Relaxed structures from a DFT study of the reaction O-AlMe2* + O3 → O-AlMe(CH2-OOOH)* (oxidant's insertion; following O-H* + AlMe3 → O-AlMe2* + CH4; the grafted Al is bonded to one O and one OH of the surface) on hydroxylated α-Al2O3(0001), with 15.3 bridging OH per nm²

They can include metastable forms and reference structures, such as a clean host or a free molecule. Learned potentials proposed many of the starting structures, and made any amorphous part.

A slab (Al50C2H26O84), relaxed in r2SCAN+rVV10 with the first 35 atoms held:
162
Lattice="12.5758 0 0 -6.2879 10.891 0 0 0 25" pbc="T T F"
Al 0.001 0 6
Al 8.085 1.556 6
Al 3.594 3.112 6
Al -0.897 4.668 6
Al 7.187 6.224 6
Al 2.696 7.78 6
Al -1.796 9.335 6
O 11.002 0.59 6.137
O 1.299 1.069 6.137
O 3.871 1.453 6.137
O 6.511 2.146 6.137
O 9.383 2.625 6.137
O -0.621 3.009 6.137
O 2.019 3.702 6.137
O 4.892 4.181 6.137
O 7.464 4.565 6.137
O -2.472 5.258 6.137
O 0.401 5.737 6.137
O 2.972 6.121 6.137
O 5.612 6.814 6.137
O -4.091 7.293 6.137
O -1.519 7.677 6.137
O 1.121 8.369 6.137
O 3.994 8.848 6.137
O 6.565 9.233 6.137
O -3.37 9.925 6.137
O -0.498 10.404 6.137
O 2.074 10.788 6.137
Al 5.39 1.038 7.002
Al 0.899 2.594 7.002
Al 8.984 4.149 7.002
Al 4.492 5.705 7.002
Al 0.001 7.261 7.002
Al -4.49 8.817 7.002
Al 3.594 10.373 7.002
Al 2.695 0.519 7.283
Al 10.78 2.073 7.28
Al 6.29 3.63 7.281
Al 1.798 5.189 7.281
Al -2.695 6.743 7.278
Al 5.39 8.299 7.282
Al 0.9 9.854 7.28
O 4.275 0.068 8.284
O 6.788 0.558 8.277
O 9.598 0.931 8.277
O -0.212 1.621 8.278
O 2.298 2.122 8.289
O 5.108 2.491 8.286
O 7.868 3.174 8.281
O 10.378 3.669 8.271
O 0.62 4.046 8.284
O 3.38 4.728 8.284
O 5.89 5.221 8.28
O 8.697 5.599 8.277
O -1.119 6.29 8.271
O 1.4 6.784 8.278
O 4.207 7.152 8.279
O 6.972 7.845 8.277
O -3.092 8.34 8.277
O -0.285 8.713 8.28
O 2.476 9.399 8.279
O 4.994 9.894 8.275
O -4.773 10.271 8.279
Al -0.906 4.666 9.137
Al 7.189 6.223 9.149
Al 0.001 0 9.151
Al 8.088 1.549 9.151
Al 3.601 3.112 9.158
Al 2.698 7.782 9.163
Al -1.798 9.335 9.154
Al 5.391 1.032 9.615
Al 0.899 2.597 9.617
Al 8.976 4.144 9.61
Al 4.495 5.706 9.61
Al -0.01 7.274 9.6
Al -4.491 8.817 9.611
Al 3.592 10.366 9.613
O -0.634 3.228 10.441
O 0.189 5.641 10.437
O 8.361 0.114 10.463
O 11.19 0.476 10.462
O 1.119 0.971 10.472
O 3.867 1.678 10.468
O 6.698 2.027 10.465
O 9.196 2.514 10.464
O 2.22 3.613 10.504
O 4.698 4.083 10.502
O 7.461 4.784 10.465
O -2.296 5.141 10.461
O 2.97 6.32 10.459
O 5.808 6.7 10.452
O 8.304 7.186 10.462
O -1.525 7.899 10.459
O 1.305 8.236 10.476
O 3.8 8.736 10.454
O 6.568 9.461 10.457
O -3.184 9.812 10.469
O -0.679 10.293 10.47
Al 1.736 5.23 11.325
Al 2.699 0.509 11.394
Al 10.78 2.066 11.384
Al 6.305 3.618 11.383
Al -2.69 6.736 11.388
Al 5.39 8.305 11.372
Al 0.913 9.836 11.391
Al 12.557 0.021 11.726
Al 8.067 1.564 11.726
Al 3.58 3.11 11.741
Al -0.931 4.672 11.703
Al 7.166 6.25 11.717
Al -1.808 9.346 11.726
Al 2.662 7.75 11.764
O 0.638 4.184 12.487
O 4.262 7.333 12.508
O 6.945 0.428 12.613
H 4.834 0.586 12.646
O 9.608 1.095 12.563
O -0.421 1.545 12.621
O 2.457 2 12.631
H 0.326 2.166 12.638
O 5.137 2.63 12.553
O 7.664 3.093 12.625
O -2.044 3.549 12.604
O 6.031 5.111 12.609
O 8.702 5.763 12.566
O -1.31 6.192 12.616
O 6.771 7.77 12.616
O -2.934 8.214 12.61
H 7.526 8.381 12.647
O -0.264 8.854 12.563
O 2.273 9.297 12.63
O 5.137 9.787 12.597
O -4.763 10.436 12.567
O -2.212 10.869 12.628
H 8.422 3.702 12.652
H 4.204 5.102 12.704
O 1.685 6.545 12.683
H -0.555 6.803 12.655
H 3.044 9.888 12.653
O 3.347 4.623 12.838
H 7.339 0.14 13.44
H -1.667 3.276 13.444
H 0.698 4.374 13.432
H 6.413 4.834 13.446
H 4.445 7.481 13.435
H -2.551 7.935 13.445
H 5.482 9.489 13.441
H 9.788 1.325 13.474
H 2.839 1.703 13.46
H 5.337 2.808 13.471
H 8.866 6.018 13.474
H -0.079 9.073 13.475
H -4.603 10.668 13.481
Al 2.436 5.725 14.075
H 4.759 6.505 15.076
H 1.23 3.601 15.177
H 0.123 4.973 15.181
H 3.549 7.778 15.243
C 1.183 4.694 15.255
C 3.695 6.69 15.273
H 1.472 4.929 16.284
H 3.529 6.398 16.314

A slab (Al50C2H26O87), relaxed in r2SCAN+rVV10 with the first 35 atoms held:
165
Lattice="12.5758 0 0 -6.2879 10.891 0 0 0 25" pbc="T T F"
Al 0.001 0 6
Al 8.085 1.556 6
Al 3.594 3.112 6
Al -0.897 4.668 6
Al 7.187 6.224 6
Al 2.696 7.78 6
Al -1.796 9.335 6
O 11.002 0.59 6.137
O 1.299 1.069 6.137
O 3.871 1.453 6.137
O 6.511 2.146 6.137
O 9.383 2.625 6.137
O -0.621 3.009 6.137
O 2.019 3.702 6.137
O 4.892 4.181 6.137
O 7.464 4.565 6.137
O -2.472 5.258 6.137
O 0.401 5.737 6.137
O 2.972 6.121 6.137
O 5.612 6.814 6.137
O -4.091 7.293 6.137
O -1.519 7.677 6.137
O 1.121 8.369 6.137
O 3.994 8.848 6.137
O 6.565 9.233 6.137
O -3.37 9.925 6.137
O -0.498 10.404 6.137
O 2.074 10.788 6.137
Al 5.39 1.038 7.002
Al 0.899 2.594 7.002
Al 8.984 4.149 7.002
Al 4.492 5.705 7.002
Al 0.001 7.261 7.002
Al -4.49 8.817 7.002
Al 3.594 10.373 7.002
Al 2.694 0.517 7.283
Al 10.777 2.071 7.281
Al 6.293 3.629 7.282
Al 1.798 5.188 7.275
Al -2.697 6.745 7.278
Al 5.392 8.299 7.281
Al 0.9 9.857 7.281
O 4.274 0.071 8.285
O 6.788 0.557 8.28
O 9.596 0.931 8.278
O -0.216 1.623 8.278
O 2.298 2.121 8.284
O 5.111 2.492 8.286
O 7.87 3.174 8.285
O 10.379 3.665 8.276
O 0.617 4.046 8.284
O 3.382 4.725 8.284
O 5.894 5.223 8.285
O 8.701 5.598 8.278
O -1.123 6.292 8.268
O 1.401 6.783 8.28
O 4.214 7.154 8.273
O 6.972 7.842 8.279
O -3.093 8.341 8.278
O -0.289 8.716 8.28
O 2.477 9.4 8.28
O 4.991 9.891 8.275
O -4.776 10.267 8.274
Al -0.917 4.666 9.135
Al 8.088 1.547 9.161
Al 3.604 3.103 9.153
Al 7.2 6.226 9.157
Al 2.707 7.79 9.157
Al -1.808 9.342 9.158
Al 6.287 10.885 9.151
Al 5.392 1.033 9.623
Al 0.888 2.578 9.607
Al 8.976 4.14 9.619
Al 4.525 5.703 9.599
Al -0.024 7.292 9.589
Al -4.496 8.819 9.619
Al 3.595 10.366 9.622
O 1.118 0.959 10.448
O 0.165 5.635 10.409
O 2.999 6.328 10.424
O 8.363 0.108 10.471
O 11.19 0.479 10.452
O 3.862 1.684 10.47
O 6.704 2.027 10.471
O 9.203 2.512 10.475
O -0.616 3.245 10.468
O 2.214 3.611 10.487
O 4.699 4.086 10.507
O 7.463 4.787 10.469
O -2.296 5.14 10.469
O 5.804 6.701 10.469
O 8.302 7.185 10.466
O -1.529 7.902 10.46
O 1.304 8.233 10.469
O 3.797 8.73 10.473
O 6.559 9.452 10.461
O -3.193 9.817 10.473
O -0.68 10.293 10.47
Al 1.744 5.247 11.137
Al 2.677 0.512 11.425
Al 10.782 2.063 11.406
Al 6.316 3.623 11.398
Al -2.692 6.739 11.396
Al 5.381 8.299 11.4
Al 0.91 9.834 11.397
Al 12.56 0.02 11.715
Al 8.076 1.56 11.745
Al 3.615 3.105 11.741
Al -0.924 4.677 11.72
Al 7.167 6.252 11.731
Al -1.819 9.36 11.73
Al 2.643 7.726 11.769
O -0.371 1.586 12.521
O 1.6 6.477 12.538
O 6.952 0.419 12.619
O 9.611 1.107 12.585
O 2.432 2.04 12.589
O 5.156 2.625 12.557
O 7.673 3.095 12.63
H 0.806 3.257 12.615
O -2.019 3.564 12.622
O 0.71 4.238 12.606
O 6.041 5.108 12.624
O 8.709 5.769 12.575
O -1.286 6.201 12.612
H -0.559 6.847 12.618
O 4.224 7.299 12.563
O 6.759 7.769 12.626
O -2.94 8.218 12.599
O -0.274 8.854 12.567
O 2.259 9.262 12.647
O 5.13 9.785 12.607
O -4.784 10.458 12.593
O -2.222 10.88 12.623
H 4.812 0.609 12.657
H 8.436 3.696 12.663
H 7.496 8.402 12.673
H 3.035 9.848 12.677
H 4.067 5.173 12.825
O 3.296 4.565 12.875
H 7.331 0.15 13.459
H 9.823 1.23 13.517
H -0.586 1.595 13.489
H 2.582 1.771 13.499
H 5.346 2.791 13.479
H -1.758 3.341 13.521
H 6.44 4.823 13.451
H 8.867 6.023 13.485
H 4.391 7.529 13.477
H -2.614 7.987 13.471
H -0.107 9.104 13.476
H 5.488 9.537 13.464
H -4.77 10.77 13.51
Al 1.845 5.255 13.791
H 2.568 7.429 14.834
H 1.217 3.073 14.917
O 11.41 1.671 14.999
O 0.93 0.853 15.128
C 2.538 6.466 15.349
C 1.157 4.056 15.396
H 0.128 4.398 15.508
O -0.299 0.824 15.618
H 3.529 6.085 15.596
H 1.918 6.514 16.237
H 1.713 4.115 16.324

A slab (Al50C2H26O87), relaxed in r2SCAN+rVV10 with the first 35 atoms held:
165
Lattice="12.5758 0 0 -6.2879 10.891 0 0 0 25" pbc="T T F"
Al 0.001 0 6
Al 8.085 1.556 6
Al 3.594 3.112 6
Al -0.897 4.668 6
Al 7.187 6.224 6
Al 2.696 7.78 6
Al -1.796 9.335 6
O 11.002 0.59 6.137
O 1.299 1.069 6.137
O 3.871 1.453 6.137
O 6.511 2.146 6.137
O 9.383 2.625 6.137
O -0.621 3.009 6.137
O 2.019 3.702 6.137
O 4.892 4.181 6.137
O 7.464 4.565 6.137
O -2.472 5.258 6.137
O 0.401 5.737 6.137
O 2.972 6.121 6.137
O 5.612 6.814 6.137
O -4.091 7.293 6.137
O -1.519 7.677 6.137
O 1.121 8.369 6.137
O 3.994 8.848 6.137
O 6.565 9.233 6.137
O -3.37 9.925 6.137
O -0.498 10.404 6.137
O 2.074 10.788 6.137
Al 5.39 1.038 7.002
Al 0.899 2.594 7.002
Al 8.984 4.149 7.002
Al 4.492 5.705 7.002
Al 0.001 7.261 7.002
Al -4.49 8.817 7.002
Al 3.594 10.373 7.002
Al 2.694 0.517 7.283
Al 10.777 2.071 7.281
Al 6.293 3.629 7.283
Al 1.798 5.188 7.275
Al -2.697 6.745 7.278
Al 5.392 8.299 7.281
Al 0.9 9.857 7.281
O 4.274 0.072 8.285
O 6.788 0.558 8.28
O 9.595 0.931 8.278
O -0.216 1.624 8.277
O 2.298 2.121 8.283
O 5.11 2.492 8.287
O 7.87 3.174 8.285
O 10.378 3.665 8.276
O 0.617 4.047 8.283
O 3.383 4.726 8.284
O 5.894 5.222 8.286
O 8.701 5.598 8.278
O -1.122 6.292 8.268
O 1.401 6.783 8.28
O 4.214 7.154 8.273
O 6.972 7.842 8.279
O -3.093 8.341 8.277
O -0.289 8.716 8.28
O 2.477 9.4 8.28
O 4.991 9.89 8.274
O -4.777 10.267 8.273
Al -0.917 4.666 9.135
Al 8.088 1.547 9.162
Al 3.602 3.103 9.154
Al 7.2 6.226 9.157
Al 2.707 7.79 9.155
Al -1.809 9.343 9.158
Al 6.287 10.885 9.15
Al 5.391 1.034 9.624
Al 0.889 2.577 9.607
Al 8.976 4.14 9.619
Al 4.525 5.702 9.599
Al -0.024 7.293 9.589
Al -4.496 8.819 9.619
Al 3.594 10.367 9.622
O 1.118 0.957 10.444
O 0.166 5.637 10.409
O 2.999 6.328 10.426
O 8.363 0.107 10.472
O 11.19 0.478 10.45
O 3.861 1.684 10.473
O 6.704 2.028 10.471
O 9.203 2.512 10.475
O -0.616 3.245 10.466
O 2.216 3.613 10.482
O 4.699 4.086 10.509
O 7.463 4.787 10.469
O -2.295 5.14 10.469
O 5.804 6.7 10.469
O 8.302 7.184 10.465
O -1.529 7.902 10.46
O 1.304 8.232 10.47
O 3.798 8.73 10.471
O 6.558 9.451 10.459
O -3.192 9.817 10.472
O -0.68 10.293 10.47
Al 1.744 5.246 11.136
Al 2.676 0.512 11.428
Al 10.783 2.063 11.406
Al 6.316 3.622 11.4
Al -2.692 6.74 11.397
Al 5.383 8.299 11.397
Al 0.91 9.834 11.399
Al 12.56 0.021 11.714
Al 8.077 1.56 11.746
Al 3.614 3.103 11.744
Al -0.924 4.677 11.719
Al 7.168 6.252 11.732
Al -1.819 9.36 11.729
Al 2.646 7.727 11.766
O -0.371 1.587 12.517
O 1.604 6.478 12.544
O 6.954 0.418 12.62
O 9.613 1.107 12.585
O 2.426 2.042 12.58
O 5.156 2.625 12.557
O 7.674 3.095 12.629
H 0.81 3.255 12.605
O -2.017 3.564 12.623
O 0.713 4.236 12.598
O 6.042 5.108 12.626
O 8.71 5.769 12.574
O -1.286 6.2 12.611
H -0.562 6.85 12.62
O 4.226 7.3 12.561
O 6.759 7.77 12.625
O -2.942 8.218 12.596
O -0.275 8.854 12.568
O 2.26 9.261 12.649
O 5.129 9.785 12.605
O -4.786 10.457 12.592
O -2.223 10.878 12.621
H 4.807 0.612 12.66
H 8.438 3.695 12.662
H 7.495 8.404 12.673
H 3.037 9.847 12.68
H 4.069 5.172 12.825
O 3.297 4.565 12.876
H 6.446 4.818 13.449
H 7.332 0.153 13.462
H 9.831 1.223 13.515
H -0.58 1.599 13.488
H 2.485 1.795 13.507
H 5.34 2.784 13.482
H -1.75 3.34 13.52
H 8.873 6.012 13.485
H 4.393 7.548 13.47
H -2.626 7.993 13.473
H -0.116 9.114 13.476
H 5.489 9.542 13.462
H -4.763 10.771 13.51
Al 1.841 5.249 13.787
H 2.513 7.493 14.769
O 11.455 1.655 14.995
H 1.185 3.171 15.008
O 1.007 0.901 15.091
C 2.64 6.555 15.308
C 1.171 4.188 15.42
H 3.668 6.197 15.362
O -0.222 0.817 15.584
H 0.145 4.534 15.56
H 1.729 4.248 16.347
H 2.155 6.547 16.275

A slab (Al50C2H26O87), relaxed in r2SCAN+rVV10 with the first 35 atoms held:
165
Lattice="12.5758 0 0 -6.2879 10.891 0 0 0 25" pbc="T T F"
Al 0.001 0 6
Al 8.085 1.556 6
Al 3.594 3.112 6
Al -0.897 4.668 6
Al 7.187 6.224 6
Al 2.696 7.78 6
Al -1.796 9.335 6
O 11.002 0.59 6.137
O 1.299 1.069 6.137
O 3.871 1.453 6.137
O 6.511 2.146 6.137
O 9.383 2.625 6.137
O -0.621 3.009 6.137
O 2.019 3.702 6.137
O 4.892 4.181 6.137
O 7.464 4.565 6.137
O -2.472 5.258 6.137
O 0.401 5.737 6.137
O 2.972 6.121 6.137
O 5.612 6.814 6.137
O -4.091 7.293 6.137
O -1.519 7.677 6.137
O 1.121 8.369 6.137
O 3.994 8.848 6.137
O 6.565 9.233 6.137
O -3.37 9.925 6.137
O -0.498 10.404 6.137
O 2.074 10.788 6.137
Al 5.39 1.038 7.002
Al 0.899 2.594 7.002
Al 8.984 4.149 7.002
Al 4.492 5.705 7.002
Al 0.001 7.261 7.002
Al -4.49 8.817 7.002
Al 3.594 10.373 7.002
Al 2.694 0.519 7.283
Al 10.78 2.073 7.28
Al 6.29 3.631 7.281
Al 1.798 5.189 7.281
Al -2.696 6.743 7.278
Al 5.39 8.299 7.282
Al 0.901 9.854 7.28
O 4.276 0.068 8.283
O 6.788 0.557 8.278
O 9.598 0.931 8.278
O -0.213 1.622 8.277
O 2.298 2.122 8.288
O 5.108 2.491 8.286
O 7.868 3.174 8.281
O 10.378 3.67 8.271
O 0.619 4.047 8.283
O 3.381 4.729 8.284
O 5.89 5.221 8.281
O 8.697 5.599 8.277
O -1.119 6.29 8.271
O 1.4 6.785 8.278
O 4.208 7.152 8.279
O 6.972 7.845 8.278
O -3.092 8.339 8.276
O -0.285 8.714 8.281
O 2.476 9.399 8.279
O 4.993 9.894 8.275
O -4.772 10.27 8.278
Al -0.907 4.666 9.137
Al 7.189 6.223 9.15
Al 0.001 0 9.153
Al 8.089 1.549 9.152
Al 3.6 3.112 9.158
Al 2.7 7.782 9.163
Al -1.801 9.335 9.15
Al 5.391 1.034 9.613
Al 0.898 2.598 9.616
Al 8.975 4.144 9.611
Al 4.496 5.705 9.611
Al -0.009 7.274 9.6
Al -4.492 8.817 9.613
Al 3.594 10.366 9.614
O -0.635 3.23 10.44
O 0.188 5.641 10.436
O 8.363 0.113 10.464
O 11.19 0.474 10.463
O 1.116 0.97 10.465
O 3.865 1.677 10.464
O 6.699 2.026 10.466
O 9.197 2.513 10.465
O 2.22 3.616 10.499
O 4.699 4.081 10.503
O 7.461 4.783 10.467
O -2.297 5.141 10.462
O 2.971 6.32 10.459
O 5.808 6.699 10.454
O 8.304 7.185 10.463
O -1.525 7.898 10.459
O 1.306 8.236 10.477
O 3.801 8.735 10.455
O 6.567 9.46 10.457
O -3.18 9.813 10.465
O -0.676 10.294 10.471
Al 1.735 5.229 11.322
Al 2.691 0.514 11.39
Al 10.783 2.064 11.385
Al 6.305 3.616 11.387
Al -2.692 6.735 11.392
Al 5.391 8.305 11.373
Al 0.918 9.836 11.393
Al 12.561 0.019 11.732
Al 8.069 1.564 11.727
Al 3.577 3.106 11.743
Al -0.932 4.672 11.704
Al 7.165 6.249 11.719
Al -1.803 9.338 11.718
Al 2.664 7.747 11.765
O 0.637 4.187 12.485
O 4.264 7.332 12.51
O 6.949 0.427 12.617
H 4.838 0.614 12.63
O 9.611 1.094 12.563
O -0.42 1.546 12.618
O 2.447 1.999 12.609
H 0.334 2.16 12.636
O 5.136 2.624 12.551
O 7.666 3.092 12.626
O -2.044 3.549 12.604
O 6.03 5.109 12.611
O 8.702 5.766 12.569
O -1.312 6.192 12.616
O 6.772 7.77 12.616
O -2.934 8.222 12.609
H 7.526 8.382 12.643
O -0.261 8.852 12.561
O 2.276 9.294 12.632
O 5.14 9.785 12.601
O -4.755 10.438 12.557
O -2.194 10.877 12.605
H 8.424 3.701 12.653
H 4.217 5.093 12.705
O 1.687 6.541 12.684
H -0.558 6.803 12.656
H 3.048 9.884 12.656
O 3.355 4.621 12.839
H 7.348 0.139 13.441
H -1.668 3.275 13.444
H 0.699 4.371 13.432
H 6.406 4.827 13.45
H 4.446 7.492 13.435
H 5.492 9.489 13.444
H 9.794 1.318 13.475
H 2.763 1.732 13.479
H 5.32 2.77 13.479
H 8.867 6.017 13.478
H -2.575 7.959 13.46
H -0.067 9.054 13.476
H -4.543 10.612 13.476
Al 2.444 5.718 14.071
O 3.915 1.333 15.116
H 1.33 3.554 15.143
H 4.745 6.521 15.095
O -3.149 10.208 15.097
H 0.159 4.876 15.207
H 3.527 7.795 15.219
C 1.23 4.641 15.254
C 3.678 6.709 15.275
O 4.017 0.127 15.505
H 1.533 4.867 16.281
H 3.496 6.435 16.318

A slab (Al50C2H26O87), relaxed in r2SCAN+rVV10 with the first 35 atoms held:
165
Lattice="12.5758 0 0 -6.2879 10.891 0 0 0 25" pbc="T T F"
Al 0.001 0 6
Al 8.085 1.556 6
Al 3.594 3.112 6
Al -0.897 4.668 6
Al 7.187 6.224 6
Al 2.696 7.78 6
Al -1.796 9.335 6
O 11.002 0.59 6.137
O 1.299 1.069 6.137
O 3.871 1.453 6.137
O 6.511 2.146 6.137
O 9.383 2.625 6.137
O -0.621 3.009 6.137
O 2.019 3.702 6.137
O 4.892 4.181 6.137
O 7.464 4.565 6.137
O -2.472 5.258 6.137
O 0.401 5.737 6.137
O 2.972 6.121 6.137
O 5.612 6.814 6.137
O -4.091 7.293 6.137
O -1.519 7.677 6.137
O 1.121 8.369 6.137
O 3.994 8.848 6.137
O 6.565 9.233 6.137
O -3.37 9.925 6.137
O -0.498 10.404 6.137
O 2.074 10.788 6.137
Al 5.39 1.038 7.002
Al 0.899 2.594 7.002
Al 8.984 4.149 7.002
Al 4.492 5.705 7.002
Al 0.001 7.261 7.002
Al -4.49 8.817 7.002
Al 3.594 10.373 7.002
Al 2.695 0.519 7.283
Al 10.779 2.072 7.28
Al 6.29 3.63 7.281
Al 1.799 5.189 7.281
Al -2.696 6.743 7.278
Al 5.39 8.299 7.282
Al 0.9 9.854 7.281
O 4.276 0.068 8.283
O 6.788 0.558 8.278
O 9.598 0.931 8.278
O -0.212 1.622 8.278
O 2.298 2.122 8.289
O 5.108 2.491 8.285
O 7.868 3.174 8.281
O 10.379 3.669 8.271
O 0.62 4.047 8.284
O 3.38 4.729 8.285
O 5.89 5.221 8.281
O 8.698 5.598 8.277
O -1.118 6.29 8.271
O 1.4 6.784 8.279
O 4.207 7.152 8.279
O 6.971 7.845 8.277
O -3.093 8.34 8.275
O -0.285 8.713 8.28
O 2.476 9.399 8.279
O 4.993 9.894 8.275
O -4.774 10.271 8.278
Al -0.908 4.666 9.134
Al 0.001 0 9.151
Al 8.088 1.549 9.153
Al 3.602 3.111 9.156
Al 7.188 6.223 9.15
Al 2.699 7.782 9.164
Al -1.8 9.336 9.154
Al 5.391 1.03 9.615
Al 0.9 2.596 9.617
Al 8.976 4.144 9.612
Al 4.496 5.706 9.61
Al -0.01 7.276 9.599
Al -4.492 8.818 9.611
Al 3.592 10.366 9.614
O -0.633 3.228 10.442
O 0.193 5.64 10.437
O 8.361 0.113 10.464
O 11.189 0.476 10.463
O 1.119 0.971 10.471
O 3.867 1.678 10.467
O 6.699 2.027 10.465
O 9.196 2.515 10.466
O 2.221 3.612 10.502
O 4.699 4.082 10.5
O 7.46 4.784 10.465
O -2.291 5.142 10.459
O 2.972 6.321 10.462
O 5.806 6.699 10.455
O 8.3 7.184 10.457
O -1.526 7.897 10.455
O 1.305 8.236 10.477
O 3.801 8.736 10.456
O 6.567 9.461 10.457
O -3.184 9.814 10.464
O -0.68 10.291 10.471
Al 1.742 5.229 11.324
Al 2.699 0.508 11.393
Al 10.779 2.065 11.387
Al 6.306 3.619 11.383
Al -2.699 6.741 11.384
Al 5.392 8.304 11.374
Al 0.911 9.836 11.393
Al 12.557 0.021 11.727
Al 8.066 1.563 11.728
Al 3.582 3.107 11.737
Al -0.922 4.665 11.697
Al 7.17 6.249 11.723
Al -1.813 9.342 11.729
Al 2.662 7.753 11.764
O 0.645 4.187 12.491
O 4.259 7.334 12.515
O 6.942 0.428 12.613
H 4.834 0.582 12.647
O 9.609 1.098 12.565
O -0.423 1.546 12.622
O 2.457 2.002 12.629
H 0.327 2.165 12.64
O 5.137 2.631 12.553
O 7.665 3.094 12.625
O -2.043 3.558 12.602
H 8.42 3.706 12.649
O 6.031 5.111 12.611
O 8.711 5.765 12.558
O -1.291 6.201 12.595
H -0.551 6.834 12.636
O 6.771 7.771 12.614
O -2.944 8.213 12.592
H 7.533 8.374 12.645
O -0.266 8.85 12.56
O 2.272 9.297 12.632
O 5.137 9.786 12.599
O -4.764 10.439 12.566
O -2.214 10.868 12.626
H 4.21 5.104 12.691
O 1.68 6.547 12.686
H 3.043 9.89 12.655
O 3.349 4.629 12.822
H 7.321 0.135 13.445
H 0.713 4.361 13.442
H 6.41 4.836 13.45
H 4.442 7.501 13.44
H 5.492 9.488 13.44
H 9.792 1.313 13.478
H 2.83 1.706 13.462
H 5.34 2.804 13.472
H -1.692 3.295 13.456
H 8.923 5.972 13.471
H -2.617 7.965 13.464
H -0.092 9.035 13.483
H -4.598 10.658 13.482
Al 2.442 5.722 14.061
H 0.378 4.109 15.128
O -2.196 5.61 15.083
H 4.746 6.499 15.09
O -1.397 7.613 15.096
C 1.325 4.625 15.319
C 3.681 6.675 15.285
H 3.524 7.761 15.268
O -1.306 6.408 15.484
H 2.016 3.85 15.678
H 1.136 5.272 16.182
H 3.508 6.364 16.32

A slab (Al50C2H26O87), relaxed in r2SCAN+rVV10 with the first 35 atoms held:
165
Lattice="12.5758 0 0 -6.2879 10.891 0 0 0 25" pbc="T T F"
Al 0.001 0 6
Al 8.085 1.556 6
Al 3.594 3.112 6
Al -0.897 4.668 6
Al 7.187 6.224 6
Al 2.696 7.78 6
Al -1.796 9.335 6
O 11.002 0.59 6.137
O 1.299 1.069 6.137
O 3.871 1.453 6.137
O 6.511 2.146 6.137
O 9.383 2.625 6.137
O -0.621 3.009 6.137
O 2.019 3.702 6.137
O 4.892 4.181 6.137
O 7.464 4.565 6.137
O -2.472 5.258 6.137
O 0.401 5.737 6.137
O 2.972 6.121 6.137
O 5.612 6.814 6.137
O -4.091 7.293 6.137
O -1.519 7.677 6.137
O 1.121 8.369 6.137
O 3.994 8.848 6.137
O 6.565 9.233 6.137
O -3.37 9.925 6.137
O -0.498 10.404 6.137
O 2.074 10.788 6.137
Al 5.39 1.038 7.002
Al 0.899 2.594 7.002
Al 8.984 4.149 7.002
Al 4.492 5.705 7.002
Al 0.001 7.261 7.002
Al -4.49 8.817 7.002
Al 3.594 10.373 7.002
Al 2.693 0.517 7.281
Al 10.778 2.071 7.282
Al 6.293 3.63 7.28
Al 1.797 5.191 7.276
Al -2.697 6.743 7.279
Al 5.392 8.298 7.283
Al 0.901 9.856 7.283
O 4.271 0.071 8.286
O 6.788 0.559 8.279
O 9.601 0.93 8.28
O -0.217 1.622 8.284
O 2.294 2.117 8.281
O 5.105 2.49 8.28
O 7.872 3.172 8.279
O 10.386 3.663 8.274
O 0.613 4.044 8.279
O 3.377 4.731 8.28
O 5.892 5.222 8.278
O 8.7 5.597 8.275
O -1.112 6.296 8.271
O 1.402 6.786 8.28
O 4.214 7.157 8.274
O 6.972 7.841 8.279
O -3.093 8.34 8.278
O -0.288 8.715 8.281
O 2.479 9.402 8.282
O 4.993 9.893 8.283
O -4.779 10.269 8.281
Al 3.596 3.111 9.141
Al -0.908 4.67 9.128
Al 8.093 1.55 9.157
Al 7.195 6.218 9.161
Al 2.707 7.792 9.163
Al -1.804 9.339 9.155
Al 6.282 10.889 9.164
Al 5.389 1.038 9.613
Al 0.885 2.583 9.605
Al 8.987 4.135 9.622
Al 4.517 5.708 9.595
Al -0.01 7.282 9.597
Al -4.499 8.813 9.61
Al 3.599 10.37 9.632
O -2.269 5.156 10.426
O 0.214 5.625 10.437
O 2.997 6.354 10.43
O 8.361 0.114 10.471
O 11.188 0.47 10.491
O 1.104 0.965 10.468
O 3.855 1.694 10.466
O 6.689 2.028 10.466
O 9.203 2.508 10.472
O -0.601 3.222 10.494
O 2.194 3.608 10.47
O 4.7 4.081 10.476
O 7.461 4.77 10.457
O 5.808 6.68 10.468
O 8.293 7.182 10.463
O -1.534 7.905 10.468
O 1.301 8.25 10.471
O 3.802 8.732 10.479
O 6.562 9.433 10.469
O -3.196 9.82 10.471
O -0.686 10.297 10.464
Al 1.818 5.259 11.237
Al 2.677 0.54 11.377
Al 6.297 3.615 11.397
Al -2.72 6.736 11.375
Al 5.388 8.255 11.397
Al 0.905 9.849 11.396
Al 10.782 2.068 11.473
Al 8.066 1.565 11.728
Al 3.595 3.146 11.711
Al -0.909 4.66 11.678
Al -1.815 9.383 11.727
Al 6.271 10.843 11.737
Al 7.193 6.188 11.751
Al 2.645 7.773 11.781
H -0.53 6.919 12.42
O -1.245 6.259 12.536
O 4.061 0.036 12.594
O 6.92 0.437 12.595
H 4.82 0.642 12.634
O 9.581 1.116 12.613
O 2.369 2.105 12.6
O 5.096 2.651 12.575
O 7.649 3.08 12.619
H 1.099 3.361 12.613
O -1.953 3.567 12.59
O 3.155 4.678 12.63
O 6.049 5.076 12.622
O 8.755 5.823 12.561
O 1.567 6.598 12.606
O 4.214 7.272 12.562
O 6.744 7.701 12.64
O -2.996 8.292 12.612
O -0.287 8.867 12.559
O 2.256 9.308 12.645
O 5.141 9.713 12.605
O -4.744 10.572 12.626
O -0.478 1.415 12.673
H 8.39 3.703 12.662
O 0.712 4.261 12.668
H 3.897 5.316 12.668
H 7.579 8.178 12.693
H 3.012 9.918 12.689
H -4.312 9.762 12.911
H 0.278 1.895 13.004
H 2.645 1.717 13.437
H 7.267 0.185 13.454
H 9.739 1.446 13.501
H 5.278 2.884 13.486
H -2.211 3.859 13.53
H 6.433 4.823 13.468
H 9.094 5.547 13.479
H 4.398 7.477 13.479
H -2.738 7.96 13.476
H -0.09 9.029 13.482
H 5.481 9.489 13.474
Al 1.573 5.406 13.889
H -0.778 6 13.987
O 9.703 4.678 14.637
O -0.119 5.814 14.73
H -0.704 3.922 15.411
H 3.647 5.331 15.4
C 2.603 5.02 15.502
H 2.635 3.938 15.684
C -0.851 4.968 15.705
O -2.16 5.303 15.756
H 2.209 5.478 16.412
H -0.409 5.194 16.677
